Relaxed structures: amorphous SiO2/HfO2 with an oxide layer of 75% Nd and 25% Ga

Each slab has the added oxide between SiO2 below and HfO2 above. Learned potentials melted, quenched and relaxed it. DFT then relaxed only its middle, for up to 12 steps.

A slab (Ga2Hf24Nd6O108Si24), relaxed in r2SCAN:
164
Lattice="10.5 0 0 0 10.5 0 0 0 29" pbc="T T F"
O 7.792 6.409 5.123
O 9.318 0.576 5.236
O 5.131 6.697 5.231
O 4.4 3.028 5.313
O 6.5 4.325 5.276
O 0.735 9.336 5.26
O 9.634 3.344 5.407
O 1.735 3.892 5.498
O 2.828 7.731 5.52
O 7.236 1.981 5.561
O 10.344 5.91 5.614
Si 6.416 5.857 5.697
Si 8.843 1.992 5.897
Si 5.953 2.95 5.878
O 9.013 8.357 5.876
Si 0.259 4.372 6.017
Si 9.833 9.723 5.973
Si 9.035 6.769 6.078
Si 2.049 9.017 6.118
Si 3.193 3.701 6.226
O 2.794 10.474 6.225
Si 3.943 6.858 6.333
O 3.531 5.275 6.707
O 3.059 2.506 7.348
O 6.294 5.914 7.327
O 9.304 1.963 7.466
O 5.747 2.725 7.467
Si 2.815 0.906 7.578
O 0.318 4.396 7.645
O 4.352 7.884 7.57
O 1.593 8.544 7.6
O 9.842 10.011 7.573
O 8.743 6.346 7.651
Si 10.226 0.905 8.3
O 1.346 0.961 8.269
Si 7.461 5.685 8.429
Si 3.249 8.854 8.377
O 3.918 0.04 8.463
O 7.516 4.09 8.746
Si 6.456 2.855 8.95
Si 0.496 5.206 9.037
O 0.288 6.843 9.208
O 7.209 1.489 9.364
O 2.153 5.515 9.48
O 9.728 0.809 9.824
O 7.393 6.586 9.752
O 2.82 8.215 9.789
Si 1.697 7.06 10.054
O 5.421 3.218 10.158
O 10.412 4.329 10.221
Si 8.254 1 10.555
Nd 3.38 4.059 10.857
O 4.338 5.946 11.307
Si 7.908 6.512 11.293
O 7.691 10.284 11.407
O 8.508 2.312 11.494
O 8.112 4.964 11.646
O 1.376 7.149 11.609
O 9.255 7.311 11.727
Hf 9.825 3.792 12.118
O 6.681 7.182 12.109
O 1.342 3.118 12.316
Nd 6.545 3.342 12.521
Si 5.127 6.644 12.543
Si 0.088 6.955 12.621
O 3.849 3.306 13.014
O 0.091 5.416 13.116
O 4.604 8.054 13.077
Nd 6.379 9.445 13.18
Si 2.377 2.701 13.524
O 5.496 5.36 13.511
O 6.205 1.382 13.593
O 2.292 1.143 13.83
O 8.591 3.525 13.759
O 0.294 7.875 13.899
Nd 0.743 10.06 14.351
O 3.089 5.94 14.906
O 2.215 3.478 14.961
Hf 4.313 4.506 15.004
Si 5.875 1.309 15.205
O 7.002 8.12 15.223
Ga 8.319 4.442 15.302
O 5.337 10.259 15.259
O 8.896 6.192 15.351
O 4.655 2.309 15.62
Nd 0.985 5.661 15.591
O 6.509 4.491 15.733
O 10.314 0.993 15.785
O 7.294 1.48 15.986
O 2.17 9.895 15.954
Si 8.041 7.294 16.181
O 9.656 3.763 16.444
Ga 5.657 8.85 16.384
Nd 2.488 1.616 16.554
Hf 9.037 1.892 16.919
O 9.113 8.276 16.9
O 4.288 7.927 17.041
O 4.384 4.7 17.095
O 1.205 7.352 17.275
O 7.198 6.593 17.404
Hf 2.619 8.797 17.529
O 1.675 4.564 17.637
Hf 6.274 4.895 17.711
O 6.737 9.452 17.696
O 7.544 3.383 17.883
O 3.57 0.044 18.087
O 0.226 2.082 18.391
Hf 10.171 7.878 18.474
O 0.713 9.686 18.482
O 3.478 2.545 18.6
Hf 3.298 4.507 18.809
O 8.428 0.959 18.901
O 9.944 5.986 18.94
Hf 0.149 4.157 18.992
O 4.347 6.2 19.407
Hf 7.153 9.837 19.438
Hf 7.239 2.561 19.648
Hf 0.135 0.543 19.725
Hf 3.808 1.016 19.748
O 2.708 8.358 19.667
O 5.909 0.917 19.84
O 5.682 3.865 19.754
Si 4.093 7.637 20.024
O 9.08 9.157 19.993
O 9.007 3.506 20.128
O 1.813 4.086 20.131
O 5.381 8.671 20.097
O 1.971 0.649 20.357
O 0.29 2.312 21.729
O 3.788 2.313 21.729
O 7.289 2.314 21.73
O 0.29 7.563 21.721
O 3.791 7.564 21.721
O 7.292 7.564 21.722
O 0.291 4.839 21.919
O 3.787 4.839 21.916
O 7.289 4.84 21.918
O 0.29 10.091 21.918
O 3.795 10.092 21.917
O 7.293 10.093 21.915
Hf 2.038 3.722 22.211
Hf 5.538 3.724 22.208
Hf 9.039 3.724 22.21
Hf 2.042 8.976 22.201
Hf 5.543 8.976 22.202
Hf 9.041 8.975 22.204
Hf 0.291 1.059 23.312
Hf 3.793 1.059 23.311
Hf 7.292 1.06 23.312
Hf 0.291 6.311 23.306
Hf 3.789 6.312 23.304
Hf 7.29 6.312 23.306
O 2.038 2.352 23.687
O 5.536 2.356 23.684
O 9.042 2.354 23.684
O 2.041 5.162 23.735
O 5.538 5.166 23.73
O 9.039 5.164 23.733
O 2.039 7.604 23.674
O 5.54 7.607 23.676
O 9.043 7.605 23.678
O 2.043 10.41 23.731
O 5.545 10.413 23.733
O 9.039 10.411 23.736

A slab (Ga2Hf24Nd6O108Si24), relaxed in r2SCAN:
164
Lattice="10.5 0 0 0 10.5 0 0 0 29" pbc="T T F"
O 3.676 7.601 5.197
O 3.082 10.198 5.33
O 5.307 5.463 5.412
O 2.122 2.226 5.493
O 2.661 4.949 5.487
O 0.123 4.007 5.688
O 5.762 9.239 5.703
Si 3.829 6.07 5.793
O 0.396 0.261 5.921
O 7.866 4.524 5.945
O 7.292 7.121 5.937
Si 4.127 9.036 5.875
O 8.884 2.026 6.046
Si 1.704 3.715 6.05
O 8.358 9.813 6
Si 1.979 0.696 6.069
Si 6.698 5.622 6.292
Si 9.169 3.607 6.37
Si 7.172 8.71 6.369
Si 9.377 0.523 6.498
O 3.804 6.419 7.376
O 4.008 9.13 7.492
O 2.336 0.606 7.664
O 1.901 3.538 7.652
O 6.119 5.39 7.844
O 9.402 3.874 7.956
O 7.287 8.563 8.003
O 9.405 0.626 8.125
O 8.967 6.445 8.239
Si 3.455 10.267 8.488
Si 4.685 5.792 8.568
Si 9.754 5.168 8.86
O 0.86 5.498 8.913
Si 8.414 7.812 8.914
O 4.608 0.813 9.01
Si 2.082 4.394 9.01
O 3.688 4.649 9.105
O 9.61 8.83 9.315
Si 9.634 10.477 9.603
O 4.898 6.881 9.748
O 2.725 9.495 9.728
O 9.271 4.748 10.314
O 7.674 7.233 10.278
O 0.325 0.678 10.398
O 8.286 0.211 10.471
Si 4.796 1.153 10.594
O 1.88 3.834 10.569
O 5.058 2.7 10.897
O 6.697 4.67 10.887
O 5.866 0.17 11.274
Si 4.464 7.047 11.304
Si 2.898 9.656 11.335
O 3.416 0.748 11.403
Si 7.211 6.144 11.367
O 3.312 5.958 11.576
Si 7.384 0.512 11.745
O 3.979 8.519 11.728
Si 6.25 3.379 11.8
Si 9.704 4.979 11.848
O 0.618 5.759 11.825
Si 2.057 4.979 11.854
O 7.336 2.15 11.959
Nd 1.263 1.874 12.101
O 5.864 6.751 12.159
O 8.433 5.851 12.436
O 1.72 9.796 12.416
O 9.872 3.556 12.576
O 7.705 10.023 12.992
O 5.767 3.916 13.231
O 2.231 4.109 13.158
O 10.053 8.932 13.448
O 1.786 7.429 13.539
Si 1.166 8.866 13.754
Si 8.58 9.141 14.095
O 0.669 1.813 14.279
O 7.898 2.059 14.595
Hf 9.579 3.119 14.608
O 7.937 7.681 14.576
Nd 5.796 6.009 14.675
Nd 2.103 5.866 15.124
O 1.638 9.678 15.092
O 3.797 1.056 15.192
Nd 5.486 2.543 15.152
O 4.09 7.289 15.272
O 10.323 4.848 15.362
O 8.765 10.024 15.431
Ga 2.048 1.48 15.613
O 4.316 4.457 15.796
O 7.514 4.871 15.79
Hf 9.025 6.461 15.89
O 0.289 7.338 15.91
Ga 8.305 1.164 16.221
O 1.982 3.277 16.331
O 9.783 2.437 16.499
Nd 3.832 9.199 16.492
O 6.887 2.246 16.994
Nd 0.269 9.255 17.193
O 1.859 0.581 17.296
O 8.577 7.806 17.427
O 1.891 5.525 17.547
Hf 0.373 3.949 17.605
O 5.688 10.386 17.568
Hf 3.552 4.177 17.69
O 9.185 5.356 17.695
O 8.716 0.113 17.786
O 5.589 7.755 17.777
Hf 7.524 3.946 18.009
O 5.634 4.788 18
O 2.437 8.253 18.002
Hf 7.149 9.078 18.183
O 4.109 2.372 18.303
O 9.404 3.138 18.815
O 1.758 3.189 18.879
Hf 5.552 1.232 19.099
Hf 2.17 1.292 19.176
Hf 5.689 6.414 19.233
Hf 1.85 6.781 19.2
O 0.141 7.959 19.211
Hf 9.094 6.71 19.292
Hf 8.909 1.353 19.381
O 7.079 2.554 19.47
O 3.723 5.672 19.539
O 0.303 0.482 19.65
O 7.414 5.288 19.694
O 0.28 5.439 19.719
O 7.312 7.801 19.694
O 3.821 0.222 19.76
O 7.217 10.492 19.765
O 2.033 1.318 21.387
O 5.533 1.321 21.382
O 9.024 1.321 21.384
O 2.034 6.57 21.392
O 5.537 6.573 21.394
O 9.026 6.571 21.396
O 2.037 4.041 21.581
O 5.534 4.044 21.586
O 9.032 4.045 21.584
O 2.036 9.291 21.583
O 5.538 9.291 21.587
O 9.035 9.291 21.583
Hf 0.285 5.158 21.873
Hf 3.786 5.158 21.874
Hf 7.283 5.161 21.877
Hf 0.284 10.406 21.869
Hf 3.788 10.405 21.867
Hf 7.285 10.407 21.867
Hf 2.035 2.569 22.971
Hf 5.533 2.567 22.97
Hf 9.031 2.57 22.97
Hf 2.036 7.821 22.975
Hf 5.537 7.82 22.98
Hf 9.034 7.821 22.979
O 0.277 1.274 23.34
O 3.787 1.271 23.34
O 7.28 1.274 23.342
O 0.286 6.524 23.347
O 3.785 6.523 23.349
O 0.286 3.714 23.393
O 3.782 3.713 23.4
O 7.283 3.716 23.4
O 7.282 6.524 23.358
O 0.285 8.967 23.398
O 3.786 8.966 23.398
O 7.288 8.969 23.402

A slab (Ga2Hf24Nd6O108Si24), relaxed in r2SCAN:
164
Lattice="10.5 0 0 0 10.5 0 0 0 29" pbc="T T F"
O 2.317 4.683 5.099
O 4.77 3.497 5.293
O 10.159 4.002 5.262
O 4.715 6.122 5.37
O 7.372 3.883 5.652
Si 3.841 4.795 5.692
O 1.594 2.268 5.873
Si 1.159 3.825 5.888
O 6.919 7.622 5.904
O 6.469 1.469 6.125
O 2.811 0.039 6.245
Si 6.066 3.047 6.176
Si 8.874 3.632 6.213
O 8.157 9.908 6.246
Si 5.41 7.195 6.38
O 4.389 8.449 6.448
O 8.982 2.022 6.507
O 9.612 7.793 6.66
Si 7.846 0.887 6.802
Si 8.081 8.376 6.787
Si 2.26 1.358 7.022
Si 3.17 9.232 7.139
O 3.602 4.779 7.291
O 1.856 8.238 7.305
O 1.033 4.197 7.475
O 8.996 4.578 7.536
O 5.712 3.369 7.748
O 3.384 2.216 7.834
Si 0.318 7.854 7.781
O 5.585 6.609 7.895
O 1.217 0.791 8.125
Si 4.162 3.597 8.233
O 7.567 8.204 8.347
O 7.768 0.681 8.388
Si 10.361 4.846 8.389
O 3.718 9.927 8.515
O 0.245 6.421 8.555
O 10.392 9.069 8.757
Si 6.538 7.207 9.092
Si 0.568 10.442 9.291
O 10.249 3.895 9.712
O 10.041 1.044 9.846
O 3.963 3.917 9.813
Si 7.41 0.988 9.906
O 7.608 6.208 9.864
O 5.828 1.151 10.141
Si 3.195 9.528 10.073
O 5.65 7.875 10.209
Si 9.686 2.517 10.321
O 8.058 2.453 10.367
O 1.74 10.235 10.36
O 3.01 8.009 10.462
O 7.905 10.302 10.866
Si 3.612 3.679 11.399
O 3.99 10.301 11.364
Si 7.83 6.415 11.469
Si 5.078 0.998 11.558
O 2.08 3.081 11.555
O 9.993 8.872 11.703
O 10.098 2.526 11.9
O 9.382 5.999 11.92
Nd 4.437 7.112 11.942
O 4.49 2.43 11.969
O 7.552 7.928 12.045
Si 8.469 9.272 11.958
O 6.82 5.417 12.228
O 3.789 4.96 12.324
Si 1.066 2.508 12.64
O 6.073 0.642 12.779
Ga 10.404 7.382 12.753
Nd 8.383 3.945 13.02
O 1.645 7.804 13.241
O 1.363 1.08 13.337
O 8.34 9.975 13.45
Hf 2.404 9.639 13.728
O 0.591 3.582 13.817
O 4.101 8.534 13.794
Si 7.243 0.59 13.884
O 8.092 1.922 14.182
O 9.672 7.337 14.466
O 8.606 4.774 14.906
O 3.54 0.256 15.111
O 2.799 3.371 15.07
Si 1.385 4.206 15.131
O 1.793 5.777 15.206
O 6.092 6.47 15.182
O 6.59 0.141 15.307
O 1.029 9.507 15.271
Nd 10.307 1.051 15.468
Nd 4.273 5.255 15.735
Hf 0.707 7.524 15.743
Nd 5.293 8.681 15.746
Hf 7.986 6.193 16.024
Hf 3.473 1.8 16.248
O 5.344 2.651 16.22
O 0.5 3.828 16.415
Ga 6.795 1.588 16.515
O 8.595 1.383 16.923
O 3.878 7.249 16.881
O 9.615 7.159 16.932
O 1.488 1.484 16.976
O 7.019 7.864 17.218
O 7.67 4.804 17.425
O 3.178 4.052 17.614
O 1.486 7.768 17.75
O 3.6 0.706 18.017
O 6.55 0.652 18.151
Hf 1.106 3.837 18.35
O 10.285 10.247 18.626
Hf 1.581 0.675 18.832
O 10.11 2.593 18.817
Hf 3.242 7.625 18.768
Hf 8.565 0.82 18.918
O 10.378 5.273 18.916
O 5.108 6.161 19.039
Hf 6.523 7.701 19.047
O 4.92 8.959 19.026
Hf 8.612 4.282 19.065
Nd 10.085 7.747 19.064
Hf 4.208 4.401 19.296
Hf 4.99 0.662 19.39
O 5.035 2.621 19.479
O 2.159 2.494 19.636
O 2.544 5.818 19.609
O 2.3 9.441 19.644
O 7.772 9.371 19.644
O 7.734 2.514 19.695
O 7.815 6.137 19.695
O 3.737 0.716 21.271
O 8.989 0.709 21.279
O 3.735 4.218 21.276
O 8.986 4.215 21.279
O 3.731 7.725 21.273
O 8.983 7.714 21.278
O 1.212 0.717 21.466
O 6.463 0.716 21.472
O 1.21 4.218 21.467
O 6.463 4.216 21.473
O 1.207 7.718 21.467
O 6.458 7.716 21.47
Hf 2.328 2.467 21.756
Hf 7.578 2.465 21.765
Hf 2.324 5.97 21.758
Hf 7.575 5.968 21.763
Hf 2.327 9.468 21.755
Hf 7.576 9.466 21.763
Hf 4.991 0.715 22.857
Hf 10.245 0.713 22.859
Hf 4.991 4.215 22.86
Hf 10.243 4.215 22.86
Hf 4.988 7.718 22.858
Hf 10.241 7.716 22.859
O 3.699 2.469 23.228
O 8.952 2.468 23.234
O 3.695 5.972 23.229
O 8.949 5.968 23.233
O 3.698 9.472 23.229
O 8.949 9.465 23.236
O 0.892 2.465 23.28
O 6.139 2.465 23.285
O 0.889 5.967 23.282
O 6.136 5.967 23.286
O 0.891 9.466 23.282
O 6.139 9.464 23.285

A slab (Ga2Hf24Nd6O108Si24), relaxed in r2SCAN:
164
Lattice="10.5 0 0 0 10.5 0 0 0 29" pbc="T T F"
O 1.498 8.148 5.012
O 4.139 8.991 5.142
O 9.318 9.075 5.114
O 3.448 6.298 5.432
O 6.758 9.815 5.382
Si 2.994 7.885 5.615
Si 0.307 8.926 5.803
O 0.81 10.486 5.907
Si 8.231 9.89 6.04
Si 5.265 9.789 6.068
O 5.073 0.924 6.242
O 8.931 0.849 6.432
O 4.364 3.748 6.473
O 0.397 2.699 6.685
Si 3.603 5.219 6.693
Si 0.012 1.104 6.795
Si 4.455 2.186 7.08
O 2.082 4.79 7.124
O 2.825 8.132 7.223
O 10.45 8.149 7.222
O 2.952 1.601 7.278
O 5.263 8.869 7.446
O 8.076 9.159 7.473
Si 1.056 3.74 7.793
O 4.382 6.175 7.801
O 8.307 6.559 7.893
Si 4.171 7.804 8.081
Si 9.045 8.014 8.051
O 0.596 0.721 8.293
O 5.297 2.321 8.479
Si 2.056 1.378 8.611
O 8.083 2.166 8.646
O 6.665 4.502 8.594
O 10.365 4.466 8.6
O 1.764 2.929 9.018
Si 6.66 2.944 9.051
Si 7.539 5.765 9.116
O 9.131 8.417 9.594
O 4.336 8.114 9.657
O 2.889 0.674 9.766
O 6.495 6.684 9.928
Si 8.4 1.861 10.245
Si 9.957 4.389 10.18
O 8.582 5.225 10.233
O 6.942 2.556 10.65
Si 5.623 7.844 10.597
O 8.623 0.338 10.712
O 9.665 2.823 10.726
O 1.665 7.49 10.84
O 6.711 9.057 10.842
Si 8.402 9.188 10.813
O 3.043 5.143 10.98
Si 3.334 1.116 11.296
O 3.982 2.624 11.297
O 0.492 4.978 11.27
Si 1.769 6.055 11.487
O 4.336 10.469 11.773
Si 3.744 4.073 11.997
O 4.946 7.489 12.071
O 8.972 8.475 12.079
O 1.969 0.952 12.177
O 5.153 4.843 12.443
Nd 2.322 8.936 12.559
O 1.943 6.389 13.095
Nd 0.622 2.549 13.24
O 2.7 3.823 13.214
Si 5.307 6.288 13.217
Nd 5.892 9.768 13.328
O 6.647 6.94 13.868
O 8.884 3.116 14.039
O 0.707 8.893 14.084
O 7.998 9.987 14.093
Nd 9.103 7.958 14.206
O 3.871 9.488 14.352
O 4.378 6.111 14.541
O 0.444 4.516 14.773
Hf 2.382 5.331 14.807
O 0.163 1.134 14.944
Si 9.343 4.26 15.11
O 5.799 0.83 15.191
O 8.54 5.658 15.289
Nd 8.309 1.099 15.503
Ga 0.686 9.999 15.545
O 3.216 3.722 15.779
Hf 4.345 10.328 16.059
Nd 6.317 6.249 16.187
O 2.196 6.711 16.23
O 9.519 9.263 16.255
O 5.647 8.775 16.388
O 9.186 3.41 16.524
O 2.236 9.722 16.503
Si 3.994 3.246 17.064
O 5.519 3.853 17.166
O 3.901 1.651 17.46
Hf 2.536 8.035 17.586
O 4.541 6.939 17.9
O 7.586 7.627 18.002
O 0.002 0.327 18.089
O 7.567 5.085 18.241
O 0.331 5.465 18.211
Hf 9.367 9.131 18.246
O 4.09 9.687 18.236
O 7.466 10.256 18.185
O 3.244 4.09 18.321
O 0.639 8.135 18.311
Hf 9.435 4.09 18.354
Hf 5.93 8.757 18.415
Ga 6.395 3.626 18.828
O 0.582 2.961 19.02
O 8.108 2.629 19.097
Si 2.083 3.57 19.334
O 5.657 2.049 19.542
Hf 4.034 0.761 19.573
O 2.533 7.253 19.602
Hf 4.205 6.158 19.714
Hf 0.689 0.94 19.775
Hf 7.422 0.914 19.819
Hf 7.664 6.437 19.79
Hf 0.533 6.615 19.763
O 9.258 7.678 19.925
O 2.587 2.181 19.979
O 5.821 7.412 20.025
O 5.769 4.808 20.181
O 5.762 10.126 20.211
O 2.229 10.231 20.196
O 9.291 10.452 20.245
O 2.121 4.859 20.306
O 9.257 5.068 20.279
O 0.525 0.886 21.909
O 4.01 0.878 21.904
O 7.529 0.88 21.909
O 0.526 6.135 21.904
O 4.026 6.131 21.907
O 7.508 6.134 21.909
O 0.52 3.612 22.106
O 4.019 3.602 22.09
O 7.514 3.608 22.096
O 0.525 8.858 22.096
O 4.023 8.854 22.098
O 7.526 8.858 22.106
Hf 2.272 4.725 22.387
Hf 5.765 4.727 22.391
Hf 9.267 4.723 22.389
Hf 2.273 9.976 22.389
Hf 5.772 9.969 22.388
Hf 9.276 9.977 22.395
Hf 0.521 2.139 23.493
Hf 4.017 2.138 23.485
Hf 7.517 2.141 23.487
Hf 0.524 7.391 23.487
Hf 4.022 7.387 23.491
Hf 7.521 7.387 23.493
O 2.268 0.847 23.865
O 5.767 0.847 23.851
O 9.274 0.849 23.866
O 2.274 3.29 23.916
O 5.764 3.288 23.916
O 9.263 3.288 23.915
O 2.274 6.098 23.859
O 5.767 6.095 23.869
O 9.27 6.098 23.855
O 2.272 8.54 23.917
O 5.771 8.537 23.918
O 9.277 8.537 23.918

A slab (Ga2Hf24Nd6O108Si24), relaxed in r2SCAN:
164
Lattice="10.5 0 0 0 10.5 0 0 0 29" pbc="T T F"
O 9.98 6.447 5.047
O 8.835 9.25 5.068
O 1.002 4.284 5.393
O 8.344 1.584 5.474
Si 9.176 7.733 5.685
O 4.013 0.08 5.849
O 3.7 4.014 5.811
O 8.813 4.104 5.788
O 5.351 8.254 5.841
O 2.123 1.965 5.914
Si 10.143 5.045 5.887
O 7.734 7.048 5.878
Si 8.335 0.041 5.997
O 6.27 3.27 6.059
Si 2.203 3.553 6.219
Si 7.845 2.907 6.31
O 1.362 9.98 6.272
O 6.756 10.362 6.336
O 5.545 5.747 6.429
Si 2.582 0.539 6.501
Si 5.262 9.753 6.465
Si 5.084 4.227 6.627
Si 6.294 7.138 6.558
O 10.095 8.07 6.982
O 9.394 0.018 7.252
Si 0.196 9.522 7.338
O 10.331 5.324 7.49
O 1.98 3.914 7.807
O 7.871 2.614 7.925
O 2.798 0.661 8.1
O 6.611 7.559 8.106
O 4.989 9.603 8.052
O 4.756 4.007 8.196
Si 0.583 4.335 8.536
O 10.26 2.956 8.709
O 0.914 9.46 8.786
Si 5.832 8.607 9.078
Si 8.787 2.789 9.222
Si 1.993 0.058 9.358
Si 4.525 4.219 9.806
O 0.77 5.111 9.914
O 7.008 9.378 9.922
O 1.503 1.483 9.988
O 8.388 4.185 9.968
O 8.82 1.596 10.309
O 5.894 4.926 10.338
O 4.952 7.873 10.266
O 4.518 2.776 10.528
O 3.261 5.026 10.459
O 2.678 9.769 10.555
Si 7.189 4.286 11.029
O 5.372 0.423 11.096
Si 1.759 4.95 11.195
Si 6.623 9.957 11.379
Si 1.719 1.865 11.522
O 6.937 2.737 11.515
Si 4.789 1.764 11.752
Si 8.254 1.772 11.829
O 1.542 3.428 11.787
Si 4.935 7.761 11.916
O 7.764 0.245 12.21
O 3.204 1.505 12.183
O 7.66 5.091 12.344
O 0.868 0.803 12.372
O 1.293 5.936 12.354
O 6.16 8.784 12.402
Hf 1.985 9.394 12.399
O 5.42 6.376 12.583
O 3.563 8.146 12.637
O 0.247 8.676 12.797
O 9.115 2.295 13.032
O 5.337 1.941 13.28
Si 6.663 5.781 13.457
Nd 10.089 6.794 13.691
O 7.695 6.878 14.06
O 2.419 10.156 14.192
Nd 10.164 0.717 14.312
Nd 3.203 1.957 14.641
O 6.004 4.843 14.579
Ga 6.157 1.188 14.774
O 3.013 4.389 14.8
O 5.171 10.025 14.959
Nd 7.002 8.711 15.212
O 9.445 8.716 15.185
O 7.811 0.646 15.349
Ga 4.422 5.382 15.352
O 1.099 2.246 15.467
Hf 3.451 9.079 15.617
O 4.873 7.255 15.665
O 1.508 8.137 15.72
O 5.119 2.104 15.943
O 9.79 5.729 16.128
Si 0.148 8.814 16.27
Nd 1.346 4.442 16.356
O 3.071 0.348 16.552
O 0.189 10.412 16.681
O 3.772 5.386 17.23
O 7.103 8.054 17.496
Nd 8.469 1.357 17.649
O 3.103 2.844 17.636
Hf 8.657 6.435 17.609
O 10.135 7.992 17.607
O 3.664 8.373 17.613
O 6.791 5.588 17.694
Hf 1.718 1.264 17.773
O 0.016 2.574 17.758
O 6.755 2.842 17.804
Hf 4.982 1.642 17.907
Hf 5.08 6.777 17.901
O 6.339 0.16 18.183
O 1.45 4.93 18.726
O 3.645 0.553 18.988
O 8.904 5.078 18.998
O 1.303 10.26 19.047
Hf 3.295 4.144 19.211
Hf 6.825 4.138 19.241
O 8.783 10.228 19.187
Hf 7.043 9.128 19.261
Hf 3.164 9.2 19.347
Hf 10.416 3.73 19.386
Hf 10.355 8.936 19.401
O 4.985 5.354 19.462
O 5.045 2.799 19.676
O 8.584 7.727 19.749
O 5.163 8.12 19.669
O 1.653 2.584 19.817
O 8.569 2.687 19.787
O 1.603 7.888 19.849
O 3.344 3.819 21.43
O 6.849 3.824 21.432
O 10.346 3.821 21.427
O 3.359 9.073 21.437
O 6.855 9.075 21.442
O 10.35 9.07 21.439
O 3.35 1.297 21.627
O 6.851 1.3 21.634
O 10.351 1.296 21.621
O 3.35 6.55 21.625
O 10.35 6.549 21.625
O 6.85 6.551 21.632
Hf 1.599 2.414 21.911
Hf 5.099 2.415 21.918
Hf 8.602 2.415 21.915
Hf 1.601 7.665 21.92
Hf 5.102 7.667 21.924
Hf 8.602 7.669 21.925
Hf 3.347 5.08 23.011
Hf 6.849 5.08 23.016
Hf 10.348 5.079 23.009
Hf 3.352 10.331 23.019
Hf 6.852 10.333 23.023
Hf 10.352 10.333 23.017
O 1.598 0.983 23.442
O 5.098 0.982 23.447
O 8.605 0.984 23.444
O 1.597 3.79 23.38
O 5.098 3.79 23.385
O 8.599 3.791 23.384
O 1.599 6.229 23.441
O 5.096 6.229 23.447
O 8.601 6.23 23.445
O 1.604 9.041 23.389
O 5.102 9.043 23.393
O 8.602 9.042 23.397

A slab (Ga2Hf24Nd6O108Si24), relaxed in r2SCAN:
164
Lattice="10.5 0 0 0 10.5 0 0 0 29" pbc="T T F"
O 6.786 10.088 5.199
O 1.712 0.873 5.327
O 9.535 0.22 5.404
O 4.285 0.281 5.392
O 4.627 8.132 5.458
O 4.343 5.45 5.706
O 7.779 2.079 5.758
O 3.583 2.873 5.751
O 2.183 6.984 5.774
Si 5.308 9.598 5.809
Si 8.001 0.454 5.937
Si 3.167 1.306 5.96
Si 0.483 0.132 6.139
O 9.868 6.897 6.083
Si 3.774 6.914 6.17
O 8.024 4.979 6.35
O 0.832 9.074 6.412
Si 4.42 4.039 6.533
Si 0.841 7.464 6.561
Si 7.532 3.424 6.682
O 5.934 3.531 6.74
Si 8.569 6.41 6.972
O 7.524 7.674 7.214
O 5.565 9.463 7.406
O 7.997 10.326 7.466
O 0.487 0.898 7.585
O 3.092 1.121 7.565
O 3.866 6.94 7.814
O 8.294 2.97 8.033
O 3.903 4.361 8.048
Si 7.041 9.083 7.968
O 1.005 6.893 8.085
Si 1.804 0.98 8.53
O 9.058 6.115 8.483
Si 3.947 5.738 8.921
Si 10.36 6.764 9.264
O 1.808 10.087 9.345
Si 7.868 2.517 9.517
O 6.896 1.223 9.59
O 1.76 2.17 9.622
O 6.926 9.064 9.557
O 5.249 6.08 9.827
O 10.38 8.295 9.821
O 2.757 5.582 10.015
O 7.144 3.78 10.189
O 9.197 2.131 10.377
Si 1.038 9.244 10.493
Si 6.646 10.389 10.473
O 0.003 5.942 10.658
O 5.215 0.036 11.193
Si 2.001 2.24 11.229
O 2.269 8.567 11.312
Si 5.482 6.474 11.398
O 0.073 10.189 11.417
Si 2.941 5.059 11.534
O 3.067 3.45 11.572
O 7.808 10.226 11.613
Si 6.985 4.114 11.777
O 6.867 5.754 11.848
O 5.408 7.998 11.829
O 2.704 0.941 11.851
Si 9.551 2.537 11.91
O 0.634 2.836 11.915
Ga 3.697 9.577 11.868
O 4.214 5.785 12.242
Si 0.249 6.105 12.272
Si 9.266 10.336 12.335
O 5.748 3.413 12.414
O 8.326 3.445 12.423
O 1.771 5.57 12.504
O 9.383 1.317 12.992
O 9.703 5.183 13.021
O 0.189 7.496 13.058
Nd 4.662 1.666 13.168
O 9.054 9.421 13.62
O 4.089 9.699 13.647
Nd 6.526 8.969 13.704
O 6.452 0.659 14.305
Si 8.97 4.9 14.449
Nd 3.239 6.805 14.544
O 7.422 5.109 14.619
Hf 9.904 8.031 14.864
O 3.666 1.983 15.179
O 5.186 7.877 15.244
O 9.626 3.638 15.256
O 1.886 4.978 15.308
O 4.534 5.17 15.393
O 9.67 6.1 15.359
Nd 8.263 1.437 15.644
O 1.191 8.379 15.575
O 7.984 8.429 15.686
Hf 3.389 3.708 16.056
Nd 4.446 10.098 16.174
Nd 6.427 6.237 16.376
Hf 0.378 4.807 16.601
O 6.629 0.322 16.946
O 7.48 2.943 17.2
O 9.204 0.027 17.371
O 2.385 10.166 17.358
O 4.707 3.244 17.459
O 0.466 6.587 17.539
O 3.326 7.307 17.455
O 2.004 3.894 17.639
Hf 1.641 8.297 17.553
Hf 7.664 9.016 17.744
Ga 5.988 1.842 17.889
O 8.36 7.145 17.876
O 5.779 8.363 18.048
O 10.003 3.73 18.151
O 4.549 0.721 18.253
O 5.619 5.639 18.585
Hf 8.141 3.587 19.025
Hf 4.452 7.267 19.149
O 0.409 8.806 19.075
Hf 2.881 0.42 19.159
O 0.972 1.373 19.202
Hf 9.852 0.196 19.273
Hf 4.621 3.993 19.329
Hf 9.822 6.894 19.3
O 6.261 2.809 19.49
Hf 1.165 3.624 19.474
O 3.234 8.962 19.735
O 8.398 9.18 19.686
O 8.726 1.867 19.789
O 3.123 2.465 19.8
O 8.418 5.43 19.832
O 0.665 5.465 19.826
O 3.37 5.525 19.831
O 4.558 0.28 21.44
O 9.807 0.277 21.439
O 4.558 3.783 21.441
O 9.809 3.779 21.438
O 4.559 7.282 21.44
O 9.807 7.278 21.438
O 2.03 0.281 21.636
O 7.279 0.279 21.634
O 2.03 3.779 21.637
O 7.28 3.778 21.635
O 2.03 7.28 21.635
O 7.279 7.278 21.633
Hf 3.142 2.03 21.924
Hf 8.392 2.029 21.92
Hf 3.143 5.532 21.924
Hf 8.393 5.529 21.92
Hf 3.144 9.031 21.923
Hf 8.392 9.029 21.921
Hf 0.556 0.278 23.025
Hf 5.806 0.278 23.025
Hf 0.555 3.778 23.024
Hf 5.807 3.779 23.026
Hf 0.555 7.278 23.024
Hf 5.806 7.278 23.024
O 1.701 2.028 23.448
O 4.509 2.032 23.398
O 6.951 2.028 23.447
O 9.758 2.031 23.396
O 1.699 5.529 23.446
O 4.509 5.535 23.4
O 6.951 5.527 23.446
O 9.759 5.53 23.397
O 1.701 9.029 23.448
O 4.509 9.031 23.399
O 6.952 9.028 23.444
O 9.758 9.029 23.396
